Relaxed structures from a DFT study of the reaction MoO2Cl2 → MoO2Cl* + Cl* (dissociative adsorption) on bare Ag(111)

They can include metastable forms and reference structures, such as a clean host or a free molecule. Learned potentials proposed many of the starting structures, and made any amorphous part.

A slab (Ag64), relaxed in r2SCAN+rVV10 with the first 32 atoms held:
64
Lattice="11.5303 0 0 -5.7651 9.9855 0 0 0 25" pbc="T T F"
Ag 0 1.664 6
Ag 2.883 1.664 6
Ag 5.765 1.664 6
Ag 8.648 1.664 6
Ag -1.441 4.161 6
Ag 1.441 4.161 6
Ag 4.324 4.161 6
Ag 7.206 4.161 6
Ag -2.883 6.657 6
Ag 0 6.657 6
Ag 2.883 6.657 6
Ag 5.765 6.657 6
Ag -4.324 9.153 6
Ag -1.441 9.153 6
Ag 1.441 9.153 6
Ag 4.324 9.153 6
Ag 1.441 0.832 8.354
Ag 4.324 0.832 8.354
Ag 7.206 0.832 8.354
Ag 10.089 0.832 8.354
Ag 0 3.329 8.354
Ag 2.883 3.329 8.354
Ag 5.765 3.329 8.354
Ag 8.648 3.329 8.354
Ag -1.441 5.825 8.354
Ag 1.441 5.825 8.354
Ag 4.324 5.825 8.354
Ag 7.206 5.825 8.354
Ag -2.883 8.321 8.354
Ag 0 8.321 8.354
Ag 2.883 8.321 8.354
Ag 5.765 8.321 8.354
Ag 2.874 0.005 10.695
Ag 5.756 0.004 10.695
Ag 8.639 0.004 10.696
Ag 11.521 0.006 10.695
Ag 1.433 2.502 10.695
Ag 4.315 2.501 10.695
Ag 7.196 2.501 10.696
Ag 10.078 2.501 10.696
Ag -0.008 4.996 10.696
Ag 2.874 4.998 10.695
Ag 5.756 4.999 10.695
Ag 8.638 4.999 10.696
Ag -1.45 7.494 10.695
Ag 1.433 7.493 10.696
Ag 4.316 7.495 10.695
Ag 7.198 7.494 10.694
Ag -0.011 1.67 13.041
Ag 2.872 1.669 13.041
Ag 5.754 1.669 13.042
Ag 8.637 1.668 13.043
Ag -1.452 4.165 13.043
Ag 1.432 4.167 13.042
Ag 4.314 4.167 13.041
Ag 7.196 4.165 13.042
Ag -2.894 6.662 13.041
Ag -0.01 6.663 13.042
Ag 2.874 6.664 13.039
Ag 5.756 6.663 13.039
Ag -4.335 9.158 13.041
Ag -1.452 9.158 13.041
Ag 1.43 9.159 13.042
Ag 4.313 9.159 13.04

A slab (Ag64Cl2MoO2), relaxed in r2SCAN+rVV10 with the first 32 atoms held:
69
Lattice="11.5303 0 0 -5.7651 9.9855 0 0 0 25" pbc="T T F"
Ag 0 1.664 6
Ag 2.883 1.664 6
Ag 5.765 1.664 6
Ag 8.648 1.664 6
Ag -1.441 4.161 6
Ag 1.441 4.161 6
Ag 4.324 4.161 6
Ag 7.206 4.161 6
Ag -2.883 6.657 6
Ag 0 6.657 6
Ag 2.883 6.657 6
Ag 5.765 6.657 6
Ag -4.324 9.153 6
Ag -1.441 9.153 6
Ag 1.441 9.153 6
Ag 4.324 9.153 6
Ag 1.441 0.832 8.354
Ag 4.324 0.832 8.354
Ag 7.206 0.832 8.354
Ag 10.089 0.832 8.354
Ag 0 3.329 8.354
Ag 2.883 3.329 8.354
Ag 5.765 3.329 8.354
Ag 8.648 3.329 8.354
Ag -1.441 5.825 8.354
Ag 1.441 5.825 8.354
Ag 4.324 5.825 8.354
Ag 7.206 5.825 8.354
Ag -2.883 8.321 8.354
Ag 0 8.321 8.354
Ag 2.883 8.321 8.354
Ag 5.765 8.321 8.354
Ag -0.003 0.007 10.69
Ag 2.874 0.002 10.68
Ag 1.432 2.507 10.708
Ag 4.317 2.51 10.698
Ag 7.202 2.498 10.691
Ag 10.083 2.499 10.69
Ag -2.886 4.997 10.686
Ag 0.001 5.003 10.719
Ag 2.867 4.989 10.701
Ag 5.758 4.999 10.701
Ag -1.441 7.488 10.699
Ag 1.445 7.487 10.709
Ag 4.321 7.502 10.677
Ag 7.189 7.49 10.698
Ag 0 9.976 10.7
Ag 2.869 9.976 10.717
Ag 2.867 1.65 13.032
Ag -0.013 1.664 13.04
Ag 5.761 1.664 13.022
Ag 8.646 1.674 13.042
Ag -1.468 4.149 13.035
Ag 4.333 4.131 13.031
Ag 7.212 4.16 13.028
Ag -0.067 6.639 13.039
Ag -2.918 6.657 13.031
Ag 2.946 6.666 12.994
Ag -4.332 9.16 13.047
Ag -1.477 9.17 13.022
Ag 4.34 9.171 13.042
Ag 1.424 4.151 13.084
Ag 5.767 6.677 13.076
Ag 1.441 9.199 13.063
Cl 1.147 7.555 15.172
O 4.442 4.481 15.373
Mo 3.198 5.658 15.552
Cl 1.374 4.321 16.026
O 3.757 6.812 16.634

A slab (Ag64Cl2MoO2), relaxed in r2SCAN+rVV10 with the first 32 atoms held:
69
Lattice="11.5303 0 0 -5.7651 9.9855 0 0 0 25" pbc="T T F"
Ag 0 1.664 6
Ag 2.883 1.664 6
Ag 5.765 1.664 6
Ag 8.648 1.664 6
Ag -1.441 4.161 6
Ag 1.441 4.161 6
Ag 4.324 4.161 6
Ag 7.206 4.161 6
Ag -2.883 6.657 6
Ag 0 6.657 6
Ag 2.883 6.657 6
Ag 5.765 6.657 6
Ag -4.324 9.153 6
Ag -1.441 9.153 6
Ag 1.441 9.153 6
Ag 4.324 9.153 6
Ag 1.441 0.832 8.354
Ag 4.324 0.832 8.354
Ag 7.206 0.832 8.354
Ag 10.089 0.832 8.354
Ag 0 3.329 8.354
Ag 2.883 3.329 8.354
Ag 5.765 3.329 8.354
Ag 8.648 3.329 8.354
Ag -1.441 5.825 8.354
Ag 1.441 5.825 8.354
Ag 4.324 5.825 8.354
Ag 7.206 5.825 8.354
Ag -2.883 8.321 8.354
Ag 0 8.321 8.354
Ag 2.883 8.321 8.354
Ag 5.765 8.321 8.354
Ag 2.875 0.007 10.681
Ag 1.439 2.504 10.699
Ag 4.314 2.501 10.694
Ag 7.201 2.5 10.691
Ag 10.085 2.501 10.691
Ag 0.004 4.994 10.704
Ag 2.877 4.999 10.702
Ag 5.752 4.994 10.7
Ag 8.642 4.994 10.692
Ag -4.328 7.497 10.691
Ag -1.452 7.496 10.691
Ag 1.432 7.493 10.691
Ag 4.32 7.493 10.697
Ag 0.005 9.982 10.709
Ag 2.876 9.983 10.72
Ag 5.747 9.982 10.71
Ag -0.007 1.672 13.038
Ag 2.877 1.66 13.034
Ag 5.759 1.671 13.036
Ag 8.64 1.69 13.028
Ag 4.341 4.142 13.04
Ag -1.454 4.166 13.046
Ag 7.207 4.164 13.046
Ag -2.891 6.661 13.046
Ag -0.04 6.659 13.015
Ag 2.87 6.683 12.998
Ag 5.784 6.652 13.019
Ag -4.317 9.16 13.035
Ag -1.467 9.161 13.036
Ag 1.415 4.146 13.056
Ag 1.408 9.17 13.066
Ag 4.338 9.169 13.077
Cl 2.813 5.294 15.432
O 1.425 8.727 15.426
O 4.253 8.675 15.45
Mo 2.82 7.765 15.693
Cl 2.777 7.237 17.913

A slab (Ag64Cl2MoO2), relaxed in r2SCAN+rVV10 with the first 32 atoms held:
69
Lattice="11.5303 0 0 -5.7651 9.9855 0 0 0 25" pbc="T T F"
Ag 0 1.664 6
Ag 2.883 1.664 6
Ag 5.765 1.664 6
Ag 8.648 1.664 6
Ag -1.441 4.161 6
Ag 1.441 4.161 6
Ag 4.324 4.161 6
Ag 7.206 4.161 6
Ag -2.883 6.657 6
Ag 0 6.657 6
Ag 2.883 6.657 6
Ag 5.765 6.657 6
Ag -4.324 9.153 6
Ag -1.441 9.153 6
Ag 1.441 9.153 6
Ag 4.324 9.153 6
Ag 1.441 0.832 8.354
Ag 4.324 0.832 8.354
Ag 7.206 0.832 8.354
Ag 10.089 0.832 8.354
Ag 0 3.329 8.354
Ag 2.883 3.329 8.354
Ag 5.765 3.329 8.354
Ag 8.648 3.329 8.354
Ag -1.441 5.825 8.354
Ag 1.441 5.825 8.354
Ag 4.324 5.825 8.354
Ag 7.206 5.825 8.354
Ag -2.883 8.321 8.354
Ag 0 8.321 8.354
Ag 2.883 8.321 8.354
Ag 5.765 8.321 8.354
Ag 2.873 0.002 10.681
Ag 5.754 0.004 10.691
Ag 11.523 0 10.696
Ag 1.435 2.513 10.709
Ag 4.316 2.495 10.689
Ag 7.202 2.501 10.692
Ag 10.083 2.499 10.691
Ag -0.001 5 10.719
Ag 2.877 4.994 10.695
Ag 5.758 5.004 10.7
Ag 8.642 4.997 10.69
Ag -1.437 7.486 10.708
Ag 1.434 7.494 10.695
Ag 4.314 7.49 10.704
Ag 7.197 7.494 10.695
Ag 2.882 9.984 10.701
Ag -0.011 1.666 13.035
Ag 2.882 1.652 13.032
Ag 5.758 1.668 13.045
Ag 8.637 1.674 13.045
Ag 4.339 4.14 13.013
Ag -1.468 4.155 13.026
Ag 7.203 4.159 13.045
Ag -2.893 6.66 13.036
Ag 2.857 6.65 13.005
Ag 5.786 6.653 13.045
Ag -4.326 9.16 13.035
Ag -1.46 9.171 13.034
Ag 1.424 9.189 13.017
Ag 4.322 9.185 13.044
Ag 1.437 4.142 13.07
Ag -0.026 6.678 13.07
O 1.766 4.392 15.441
O 0.364 6.85 15.434
Cl 4.029 7.286 15.447
Mo 1.877 6.085 15.698
Cl 2.31 6.346 17.922

A slab (Ag64Cl2MoO2), relaxed in r2SCAN+rVV10 with the first 32 atoms held:
69
Lattice="11.5303 0 0 -5.7651 9.9855 0 0 0 25" pbc="T T F"
Ag 0 1.664 6
Ag 2.883 1.664 6
Ag 5.765 1.664 6
Ag 8.648 1.664 6
Ag -1.441 4.161 6
Ag 1.441 4.161 6
Ag 4.324 4.161 6
Ag 7.206 4.161 6
Ag -2.883 6.657 6
Ag 0 6.657 6
Ag 2.883 6.657 6
Ag 5.765 6.657 6
Ag -4.324 9.153 6
Ag -1.441 9.153 6
Ag 1.441 9.153 6
Ag 4.324 9.153 6
Ag 1.441 0.832 8.354
Ag 4.324 0.832 8.354
Ag 7.206 0.832 8.354
Ag 10.089 0.832 8.354
Ag 0 3.328 8.354
Ag 2.883 3.328 8.354
Ag 5.765 3.328 8.354
Ag 8.648 3.328 8.354
Ag -1.441 5.825 8.354
Ag 1.441 5.825 8.354
Ag 4.324 5.825 8.354
Ag 7.206 5.825 8.354
Ag -2.883 8.321 8.354
Ag 0 8.321 8.354
Ag 2.883 8.321 8.354
Ag 5.765 8.321 8.354
Ag 2.88 0.002 10.679
Ag 5.761 0.001 10.689
Ag 8.644 0 10.706
Ag 1.441 2.506 10.699
Ag 4.317 2.508 10.702
Ag 7.2 2.498 10.684
Ag 10.084 2.502 10.692
Ag 0.004 4.996 10.707
Ag 2.878 5.001 10.705
Ag 5.749 4.999 10.716
Ag 8.643 4.995 10.69
Ag -1.45 7.494 10.684
Ag 1.44 7.487 10.693
Ag 4.327 7.494 10.701
Ag 7.196 7.486 10.706
Ag 5.749 9.98 10.709
Ag 2.877 1.642 13.025
Ag -0.006 1.672 13.032
Ag 5.768 1.655 13.037
Ag 8.637 1.681 13.031
Ag -1.452 4.165 13.044
Ag 7.22 4.151 13.032
Ag -2.874 6.656 13.031
Ag -0.02 6.672 13.03
Ag 2.863 6.708 13.014
Ag -4.308 9.167 13.028
Ag -1.45 9.154 13.042
Ag 1.405 9.165 13.043
Ag 4.343 4.121 13.052
Ag 1.404 4.152 13.05
Ag 5.784 6.654 13.051
Ag 4.322 9.187 13.059
Cl 2.964 4.819 15.304
O 3.838 8.874 15.379
O 5.661 6.775 15.466
Mo 4.005 7.174 15.598
Cl 3.188 6.9 17.707

A slab (Ag64Cl2MoO2), relaxed in r2SCAN+rVV10 with the first 32 atoms held:
69
Lattice="11.5303 0 0 -5.7651 9.9855 0 0 0 25" pbc="T T F"
Ag 0 1.664 6
Ag 2.883 1.664 6
Ag 5.765 1.664 6
Ag 8.648 1.664 6
Ag -1.441 4.161 6
Ag 1.441 4.161 6
Ag 4.324 4.161 6
Ag 7.206 4.161 6
Ag -2.883 6.657 6
Ag 0 6.657 6
Ag 2.883 6.657 6
Ag 5.765 6.657 6
Ag -4.324 9.153 6
Ag -1.441 9.153 6
Ag 1.441 9.153 6
Ag 4.324 9.153 6
Ag 1.441 0.832 8.354
Ag 4.324 0.832 8.354
Ag 7.206 0.832 8.354
Ag 10.089 0.832 8.354
Ag 0 3.329 8.354
Ag 2.883 3.329 8.354
Ag 5.765 3.329 8.354
Ag 8.648 3.329 8.354
Ag -1.441 5.825 8.354
Ag 1.441 5.825 8.354
Ag 4.324 5.825 8.354
Ag 7.206 5.825 8.354
Ag -2.883 8.321 8.354
Ag 0 8.321 8.354
Ag 2.883 8.321 8.354
Ag 5.765 8.321 8.354
Ag 5.756 0.005 10.682
Ag 1.44 2.519 10.712
Ag 4.318 2.497 10.688
Ag 7.196 2.501 10.688
Ag 10.083 2.498 10.691
Ag 0.003 4.999 10.714
Ag 2.875 4.999 10.716
Ag 5.762 5.005 10.689
Ag 8.637 4.998 10.695
Ag -4.322 7.497 10.671
Ag -1.432 7.483 10.72
Ag 1.436 7.485 10.717
Ag 4.299 7.485 10.698
Ag -2.904 9.979 10.7
Ag 2.889 9.984 10.706
Ag 5.763 9.976 10.7
Ag -0.014 1.66 13.021
Ag 2.891 1.656 13.033
Ag 5.758 1.67 13.044
Ag 8.628 1.684 13.035
Ag -1.471 4.147 13.023
Ag 4.345 4.145 13.028
Ag 7.201 4.16 13.048
Ag -2.903 6.647 13.043
Ag 5.781 6.638 13.005
Ag -1.449 9.172 13.032
Ag 1.417 9.188 13.015
Ag 1.438 4.09 13.077
Ag -0.068 6.693 13.071
Ag 2.939 6.684 13.065
Ag -4.316 9.156 13.073
Ag 4.302 9.185 13.052
Cl 1.439 5.841 15.035
Mo 5.686 7.988 15.406
O 4.3 8.984 15.53
O -4.416 8.887 15.646
Cl 5.557 6.123 16.673

A slab (Ag64Cl2MoO2), relaxed in r2SCAN+rVV10 with the first 32 atoms held:
69
Lattice="11.5303 0 0 -5.7651 9.9855 0 0 0 25" pbc="T T F"
Ag 0 1.664 6
Ag 2.883 1.664 6
Ag 5.765 1.664 6
Ag 8.648 1.664 6
Ag -1.441 4.161 6
Ag 1.441 4.161 6
Ag 4.324 4.161 6
Ag 7.206 4.161 6
Ag -2.883 6.657 6
Ag 0 6.657 6
Ag 2.883 6.657 6
Ag 5.765 6.657 6
Ag -4.324 9.153 6
Ag -1.441 9.153 6
Ag 1.441 9.153 6
Ag 4.324 9.153 6
Ag 1.441 0.832 8.354
Ag 4.324 0.832 8.354
Ag 7.206 0.832 8.354
Ag 10.089 0.832 8.354
Ag 0 3.329 8.354
Ag 2.883 3.329 8.354
Ag 5.765 3.329 8.354
Ag 8.648 3.329 8.354
Ag -1.441 5.825 8.354
Ag 1.441 5.825 8.354
Ag 4.324 5.825 8.354
Ag 7.206 5.825 8.354
Ag -2.883 8.321 8.354
Ag 0 8.321 8.354
Ag 2.883 8.321 8.354
Ag 5.765 8.321 8.354
Ag 2.878 0.006 10.682
Ag 5.761 0.001 10.678
Ag 8.652 0.014 10.681
Ag 1.439 2.513 10.704
Ag 4.321 2.509 10.713
Ag 7.206 2.492 10.707
Ag 10.069 2.494 10.71
Ag -2.887 5 10.685
Ag 0.007 4.989 10.705
Ag 2.877 4.998 10.718
Ag 5.745 4.989 10.701
Ag -1.445 7.495 10.692
Ag 1.443 7.489 10.703
Ag 4.305 7.485 10.711
Ag 7.202 7.492 10.687
Ag 5.755 9.981 10.696
Ag 2.875 1.639 13.026
Ag -0.01 1.655 13.028
Ag -1.461 4.177 13.031
Ag 7.211 4.181 13.027
Ag -2.886 6.668 13.045
Ag -0.035 6.673 13.029
Ag 5.79 6.668 13.017
Ag -4.319 9.157 13.03
Ag -1.45 9.158 13.038
Ag 1.423 9.171 12.999
Ag 5.759 1.649 13.051
Ag 8.641 1.699 13.073
Ag 1.38 4.133 13.066
Ag 4.371 4.134 13.067
Ag 2.863 6.717 13.076
Ag 4.328 9.16 13.053
Cl 2.876 4.983 15.049
Mo 2.447 9.823 15.443
O 8.403 1.535 15.568
Cl 4.35 8.699 16.03
O 1.082 9.283 16.27

A slab (Ag64Cl2MoO2), relaxed in r2SCAN+rVV10 with the first 32 atoms held:
69
Lattice="11.5303 0 0 -5.7651 9.9855 0 0 0 25" pbc="T T F"
Ag 0 1.664 6
Ag 2.883 1.664 6
Ag 5.765 1.664 6
Ag 8.648 1.664 6
Ag -1.441 4.161 6
Ag 1.441 4.161 6
Ag 4.324 4.161 6
Ag 7.206 4.161 6
Ag -2.883 6.657 6
Ag 0 6.657 6
Ag 2.883 6.657 6
Ag 5.765 6.657 6
Ag -4.324 9.153 6
Ag -1.441 9.153 6
Ag 1.441 9.153 6
Ag 4.324 9.153 6
Ag 1.441 0.832 8.354
Ag 4.324 0.832 8.354
Ag 7.206 0.832 8.354
Ag 10.089 0.832 8.354
Ag 0 3.329 8.354
Ag 2.883 3.329 8.354
Ag 5.765 3.329 8.354
Ag 8.648 3.329 8.354
Ag -1.441 5.825 8.354
Ag 1.441 5.825 8.354
Ag 4.324 5.825 8.354
Ag 7.206 5.825 8.354
Ag -2.883 8.321 8.354
Ag 0 8.321 8.354
Ag 2.883 8.321 8.354
Ag 5.765 8.321 8.354
Ag 2.875 0.002 10.681
Ag 5.759 0.001 10.692
Ag -1.449 2.515 10.712
Ag 1.439 2.509 10.701
Ag 4.32 2.498 10.688
Ag 7.199 2.498 10.686
Ag -2.876 4.995 10.708
Ag -0.007 4.983 10.686
Ag 2.873 5.007 10.717
Ag 5.758 5.01 10.701
Ag -1.445 7.492 10.675
Ag 1.445 7.489 10.698
Ag 4.317 7.491 10.717
Ag 7.19 7.486 10.71
Ag 2.887 9.981 10.707
Ag 5.749 9.978 10.703
Ag -0.003 1.666 13.026
Ag 2.888 1.654 13.031
Ag 5.757 1.661 13.047
Ag 8.624 1.674 13.033
Ag 4.33 4.131 13.018
Ag 7.198 4.148 13.027
Ag -2.882 6.674 13.043
Ag -0.028 6.677 12.996
Ag -4.307 9.172 13.025
Ag -1.451 9.156 13.04
Ag 1.406 9.171 13.034
Ag 1.443 4.137 13.058
Ag -1.467 4.158 13.086
Ag 2.825 6.646 13.064
Ag 5.809 6.629 13.066
Ag 4.314 9.216 13.069
Cl 4.312 7.482 15.052
Mo 0.045 5.392 15.41
O 1.434 4.402 15.534
O -1.376 4.473 15.619
Cl 0.123 7.239 16.705

A slab (Ag64Cl2MoO2), relaxed in r2SCAN+rVV10 with the first 32 atoms held:
69
Lattice="11.5303 0 0 -5.7651 9.9855 0 0 0 25" pbc="T T F"
Ag 0 1.664 6
Ag 2.883 1.664 6
Ag 5.765 1.664 6
Ag 8.648 1.664 6
Ag -1.441 4.161 6
Ag 1.441 4.161 6
Ag 4.324 4.161 6
Ag 7.206 4.161 6
Ag -2.883 6.657 6
Ag 0 6.657 6
Ag 2.883 6.657 6
Ag 5.765 6.657 6
Ag -4.324 9.153 6
Ag -1.441 9.153 6
Ag 1.441 9.153 6
Ag 4.324 9.153 6
Ag 1.441 0.832 8.354
Ag 4.324 0.832 8.354
Ag 7.206 0.832 8.354
Ag 10.089 0.832 8.354
Ag 0 3.328 8.354
Ag 2.883 3.328 8.354
Ag 5.765 3.328 8.354
Ag 8.648 3.328 8.354
Ag -1.441 5.825 8.354
Ag 1.441 5.825 8.354
Ag 4.324 5.825 8.354
Ag 7.206 5.825 8.354
Ag -2.883 8.321 8.354
Ag 0 8.321 8.354
Ag 2.883 8.321 8.354
Ag 5.765 8.321 8.354
Ag 2.876 0.021 10.704
Ag -1.443 2.502 10.7
Ag 1.437 2.49 10.676
Ag 4.306 2.502 10.703
Ag 7.2 2.5 10.693
Ag -2.887 4.999 10.693
Ag 0.003 4.988 10.693
Ag 2.883 5.017 10.701
Ag 5.749 4.988 10.71
Ag -4.326 7.494 10.686
Ag -1.449 7.493 10.69
Ag 1.441 7.492 10.719
Ag 4.312 7.496 10.723
Ag 0.009 9.976 10.712
Ag 2.875 9.979 10.718
Ag 5.744 9.98 10.725
Ag -0.011 1.685 13.048
Ag 5.757 1.677 13.027
Ag 8.638 1.694 13.031
Ag 1.407 4.16 13.007
Ag 7.217 4.165 13.042
Ag -0.037 6.648 13.028
Ag -2.888 6.657 13.047
Ag 5.794 6.655 13.023
Ag -4.315 9.148 13.038
Ag -1.465 9.147 13.034
Ag 2.872 1.651 13.082
Ag -1.452 4.164 13.054
Ag 4.345 4.157 13.066
Ag 2.868 6.596 13.07
Ag 1.368 9.193 13.078
Ag 4.378 9.193 13.082
Cl 2.867 8.314 15.042
Mo 2.569 3.557 15.417
O 2.646 1.866 15.631
O 4.116 4.267 15.561
Cl 0.999 4.558 16.695
